Relaxed structures: Fm-3m BaS(100) on Fm-3m PbSe(100)

5 cells of BaS(100) on 5 of PbSe(100), with [03-1] along [01-3]; the film is strained by −3.8% and −3.8% in the plane and +1.5% along its normal. The learned potential PET-MAD placed the film on the substrate, for up to three pairs of terminations. DFT then relaxed up to 6 Å on each side of the interface, with the rest of the substrate held and the rest of the film rigid, and the same atoms of each slab alone.

The interface (30 Ba, 40 Pb, 30 S and 40 Se atoms), relaxed in r2SCAN+rVV10:
140
Lattice="4.3452 8.6904 0 -8.6904 4.3452 0 0 0 56" pbc="T T F"
Pb -2.178 2.171 7.534
Se -4.348 4.338 7.514
Se -0.002 4.338 7.514
Pb -6.523 6.516 7.534
Pb -2.178 6.516 7.534
Pb 2.167 6.516 7.534
Se -4.348 8.683 7.514
Se -0.003 8.683 7.514
Pb -2.178 10.861 7.534
Se -4.348 13.028 7.514
Se -2.177 2.169 10.419
Pb -4.349 4.345 10.412
Pb -0.003 4.345 10.412
Se -6.522 6.514 10.419
Se -2.177 6.514 10.419
Se 2.168 6.514 10.419
Pb -4.349 8.69 10.412
Pb -0.003 8.69 10.412
Pb 4.342 8.69 10.412
Se -2.177 10.859 10.419
Se 0 0 13.62
Pb -2.173 2.173 13.62
Se -4.345 4.345 13.62
Se 0 4.345 13.62
Pb -6.518 6.518 13.62
Pb -2.173 6.518 13.62
Pb 2.173 6.518 13.62
Se -4.345 8.69 13.62
Se 0 8.69 13.62
Pb -2.173 10.863 13.62
Pb 0 0 16.693
Se -2.173 2.173 16.693
Pb -4.345 4.345 16.693
Pb 0 4.345 16.693
Se -6.518 6.518 16.693
Se -2.173 6.518 16.693
Se 2.173 6.518 16.693
Pb -4.345 8.69 16.693
Pb 0 8.69 16.693
Se -2.173 10.863 16.693
Se 0 0 19.765
Pb -2.173 2.173 19.765
Se -4.345 4.345 19.765
Se 0 4.345 19.765
Pb -6.518 6.518 19.765
Pb -2.173 6.518 19.765
Pb 2.173 6.518 19.765
Se -4.345 8.69 19.765
Se 0 8.69 19.765
Pb -2.173 10.863 19.765
Pb 0 0 22.838
Se -2.173 2.173 22.838
Pb -4.345 4.345 22.838
Pb 0 4.345 22.838
Se -6.518 6.518 22.838
Se -2.173 6.518 22.838
Se 2.173 6.518 22.838
Pb -4.345 8.69 22.838
Pb 0 8.69 22.838
Se -2.173 10.863 22.838
Pb -6.507 6.511 25.919
Se 0.007 8.681 25.898
Pb -2.22 2.118 26.03
Se 0.001 4.314 26.011
Se -4.332 4.354 26.021
Pb -2.121 6.56 26.038
Pb 2.132 6.557 26.03
Se -4.36 8.687 26.021
Pb -2.119 10.803 26.039
Se -4.32 13.02 26.014
Pb -0.064 4.175 28.887
Pb -8.528 4.272 28.887
Pb -4.263 4.488 28.905
Se -6.506 6.503 28.924
Pb -4.498 8.761 28.912
Se -2.223 2.166 28.971
Se -2.103 6.497 28.974
Se 2.186 6.565 28.972
Se -2.173 10.79 28.973
Pb 0.013 8.671 29.214
S 0.056 8.637 32.076
Ba -3.833 2.997 32.304
Ba -0.395 5.583 32.306
Ba -6.462 6.459 32.335
Ba 3.11 8.179 32.306
Ba -2.993 9.085 32.311
S -0.789 2.567 32.418
S -3.442 6.008 32.425
S -6.005 9.479 32.409
S -2.565 12.132 32.432
S -3.853 2.959 35.501
S -0.37 5.613 35.496
S 3.078 8.199 35.499
S -2.959 9.062 35.502
Ba -0.801 2.555 35.554
Ba -3.425 6.015 35.558
S -6.458 6.46 35.586
Ba 0.059 8.632 35.553
Ba -6.015 9.491 35.554
Ba -2.554 12.117 35.559
S -0.808 2.546 38.783
Ba -3.85 2.981 38.783
Ba -0.374 5.588 38.783
S -3.415 6.022 38.783
Ba -6.457 6.457 38.783
Ba 3.102 8.195 38.783
S 0.061 8.63 38.783
Ba -2.981 9.064 38.783
S -6.022 9.499 38.783
S -2.546 12.106 38.783
Ba -0.808 2.546 42.026
S -3.85 2.981 42.026
S -0.374 5.588 42.026
Ba -3.415 6.022 42.026
S -6.457 6.457 42.026
S 3.102 8.195 42.026
Ba 0.061 8.63 42.026
S -2.981 9.064 42.026
Ba -6.022 9.499 42.026
Ba -2.546 12.106 42.026
S -0.804 2.55 45.285
Ba -3.845 2.983 45.276
Ba -0.369 5.59 45.276
S -3.411 6.026 45.285
Ba -6.453 6.459 45.276
Ba 3.107 8.197 45.276
S 0.065 8.633 45.285
Ba -2.976 9.066 45.276
S -6.018 9.502 45.285
S -2.542 12.109 45.285
S -3.844 2.978 48.448
S -0.367 5.585 48.448
S -6.451 6.454 48.448
S 3.109 8.192 48.448
S -2.974 9.061 48.448
Ba -0.803 2.542 48.478
Ba -3.41 6.018 48.478
Ba 0.066 8.625 48.478
Ba -6.017 9.494 48.478
Ba -2.541 12.101 48.478

The strained slab of Fm-3m BaS(100) alone (30 Ba and 30 S atoms), relaxed in r2SCAN+rVV10:
60
Lattice="4.3452 8.6904 0 -8.6904 4.3452 0 0 0 30.24" pbc="T T F"
Ba -0.36 5.579 7.05
Ba 3.113 8.189 7.044
S -0.795 2.541 7.073
Ba -3.835 2.974 7.052
S -3.401 6.018 7.078
Ba -6.445 6.45 7.052
S 0.075 8.624 7.074
Ba -2.968 9.056 7.055
S -6.009 9.493 7.075
S -2.532 12.102 7.078
Ba -0.803 2.542 10.249
S -3.844 2.978 10.241
S -0.368 5.584 10.242
Ba -3.409 6.019 10.249
S -6.451 6.455 10.242
S 3.108 8.192 10.238
Ba 0.07 8.625 10.246
S -2.975 9.062 10.244
Ba -6.017 9.495 10.246
Ba -2.54 12.103 10.247
S -0.805 2.541 13.501
Ba -3.847 2.975 13.501
Ba -0.371 5.582 13.501
S -3.412 6.017 13.501
Ba -6.454 6.451 13.501
Ba 3.105 8.19 13.501
S 0.064 8.624 13.501
Ba -2.978 9.059 13.501
S -6.02 9.493 13.501
S -2.544 12.1 13.501
Ba -0.805 2.541 16.744
S -3.847 2.975 16.744
S -0.371 5.582 16.744
Ba -3.412 6.017 16.744
S -6.454 6.451 16.744
S 3.105 8.19 16.744
Ba 0.064 8.624 16.744
S -2.978 9.059 16.744
Ba -6.02 9.493 16.744
Ba -2.544 12.1 16.744
S -0.801 2.544 20.002
Ba -3.843 2.978 19.993
Ba -0.366 5.585 19.993
S -3.408 6.021 20.002
Ba -6.45 6.454 19.993
Ba 3.11 8.192 19.993
S 0.068 8.628 20.002
Ba -2.973 9.061 19.993
S -6.015 9.497 20.002
S -2.539 12.104 20.002
Ba -0.8 2.536 23.196
S -3.841 2.973 23.166
S -0.364 5.58 23.166
Ba -3.407 6.012 23.196
S -6.448 6.449 23.166
S 3.112 8.187 23.166
Ba 0.069 8.619 23.196
S -2.971 9.056 23.166
Ba -6.014 9.488 23.196
Ba -2.538 12.096 23.196
